Relaxed surfaces of In3Te4 (R-3m)

Miller indices refer to the conventional cell with roughly a = 4.3 Å, c = 45.0 Å. A slab's termination, or an adsorbate's site, needn't be the most stable one. Unless it was free, the lattice is the bulk crystal's, which may come from another functional.

A (0001) slab (3 In and 4 Te atoms), relaxed in r2SCAN+rVV10:
7
Lattice="4.438 0 0 -2.219 3.8434 0 0 0 25.719" pbc="T T F"
Te 0 0 7.168
In 2.219 1.281 8.444
Te 2.219 1.281 11.205
In 0 2.562 12.86
Te 0 0 14.514
In 0 0 17.275
Te 2.219 1.281 18.551

A (0 1 -1 11) slab (12 In and 16 Te atoms), relaxed in r2SCAN+rVV10:
28
Lattice="4.438 0 0 2.219 20.2404 0 0 0 26.9244" pbc="T T F"
In 4.438 18.346 6.811
Te 2.219 16.414 7.376
Te 4.438 19.916 9.432
Te 2.219 3.568 9.61
In 2.219 15.162 9.794
Te 4.438 13.344 9.858
In 4.438 1.727 10.053
Te 4.438 7.257 11.169
In 2.219 5.669 11.517
Te 2.219 17.102 11.897
In 4.438 19.129 12.186
In 4.438 12.127 12.402
Te 2.219 10.411 12.603
Te 4.438 0.913 12.769
Te 4.438 14.315 14.156
Te 2.219 4.818 14.321
In 4.438 3.102 14.523
In 2.219 16.34 14.738
Te 4.438 18.367 15.027
In 2.219 9.56 15.408
Te 4.438 7.972 15.756
In 4.438 13.502 16.872
In 2.219 0.067 17.13
Te 4.438 1.885 17.067
Te 2.219 11.66 17.315
Te 2.219 15.553 17.493
Te 4.438 19.055 19.549
In 2.219 17.123 20.113
